Relaxed surfaces of BaSrC3 (Cm)

Miller indices refer to the conventional cell with roughly a = 10.6 Å, b = 4.0 Å, c = 4.4 Å, beta = 95.6°. A slab's termination, or an adsorbate's site, needn't be the most stable one. Unless it was free, the lattice is the bulk crystal's, which may come from another functional.

A (100) slab (6 Ba, 18 C and 6 Sr atoms), relaxed in r2SCAN+rVV10 with the first 10 atoms held:
30
Lattice="4.0468 0 0 0 8.7608 0 0 0 29.2464" pbc="T T F"
Ba 2.023 0.342 13.206
Ba 2.023 4.723 13.206
C 0 2.561 13.443
C 0 6.941 13.443
C 0 3.232 14.588
C 0 7.612 14.588
C 0 3.953 15.717
C 0 8.333 15.717
Sr 2.023 1.977 16.04
Sr 2.023 6.358 16.04
Ba 3.716 0.854 7.777
Ba 3.726 5.232 7.773
C 1.506 3.048 8.296
C 1.497 7.43 8.307
C 1.831 3.825 9.324
C 1.823 8.212 9.331
C 2.138 0.226 10.376
C 2.14 4.595 10.375
Sr 3.97 2.474 10.715
Sr 3.957 6.856 10.712
Ba 3.841 4.213 18.571
Ba 0.206 8.593 18.572
C 2.114 1.947 18.718
C 1.931 6.326 18.719
C 1.654 2.503 19.826
C 2.391 6.883 19.826
C 1.258 3.123 20.95
C 2.787 7.504 20.949
Sr 3.279 1.42 21.5
Sr 0.766 5.799 21.499

A (010) slab (6 Ba, 18 C and 6 Sr atoms), relaxed in r2SCAN+rVV10 with the first 10 atoms held:
30
Lattice="4.3804 0 0 -1.0938 10.6128 0 0 0 25.917" pbc="T T F"
C 0.666 1.095 11.947
Ba 0.889 3.891 11.947
Sr 2.524 6.724 11.947
C 2.561 9.433 11.947
C 3.232 10.578 11.947
Sr 3.071 1.418 13.97
C 3.108 4.127 13.97
C 3.779 5.272 13.97
C 0.119 6.402 13.97
Ba 0.342 9.197 13.97
Ba 0.741 3.501 7.706
Sr 2.393 6.821 8.06
C 2.576 9.374 8.138
C 3.217 10.52 8.112
C 0.648 0.997 8.371
C 3.032 4.057 9.624
C 3.746 5.168 9.764
C 0.078 6.301 9.851
Ba 0.372 9.147 9.919
Sr 2.903 1.36 9.952
Ba 0.919 3.841 15.998
Sr 2.356 6.667 15.965
C 0.625 0.995 16.066
C 3.199 10.474 16.153
C 2.485 9.363 16.293
C 0.101 6.304 17.546
C 3.123 4.068 17.78
C 3.764 5.213 17.805
Sr 2.94 1.514 17.857
Ba 0.194 8.808 18.211

A (11-1) slab (5 Ba, 15 C and 5 Sr atoms), relaxed in r2SCAN+rVV10 with the first 5 atoms held:
25
Lattice="5.7053 0 0 1.8551 5.6678 0 0 0 27.9684" pbc="T T F"
C 5.693 0.069 13.718
Ba 6.404 2.996 13.748
C 2.843 4.891 13.928
C 3.825 4.012 14.174
Sr 3.177 0.921 14.251
Ba 5.363 3.888 7.827
C 4.82 0.971 8.002
C 0.051 0.037 8.156
Sr 2.237 1.706 8.538
C 2.816 4.765 8.455
C 6.056 3.384 10.791
Ba 4.952 0.607 10.853
C 1.348 2.54 11.014
C 2.319 1.654 11.28
Sr 3.568 4.207 11.308
Ba 2.072 5.545 16.806
C 3.272 0.877 16.886
C 2.296 1.799 16.906
C 1.311 2.683 16.911
Sr 4.487 3.449 16.876
Sr 3.36 0.8 19.509
C 3.878 3.841 19.534
C 2.992 4.834 19.681
C 0.234 0.137 19.773
Ba 6.508 3.003 19.971

A (001) slab (4 Ba, 12 C and 4 Sr atoms), relaxed in r2SCAN+rVV10 with the first 10 atoms held:
20
Lattice="4.0468 0 0 2.0234 5.3345 0 0 0 31.3127" pbc="T T F"
Sr 4.047 4.688 12.257
C 4.047 1.997 12.572
C 4.047 0.927 13.356
C 2.023 5.212 14.189
Ba 2.023 2.454 14.698
Sr 4.047 5.137 16.615
C 4.047 2.446 16.929
C 4.047 1.376 17.714
C 4.047 0.326 18.547
Ba 2.023 2.903 19.055
Sr 4.047 4.312 8.034
C 4.047 1.587 8.255
C 4.047 0.499 8.983
C 2.023 4.731 9.779
Ba 2.023 2.019 10.305
Sr 2.023 0.184 20.94
C 4.047 2.979 21.397
C 4.047 1.784 22.015
C 4.047 0.661 22.7
Ba 2.023 3.229 23.356
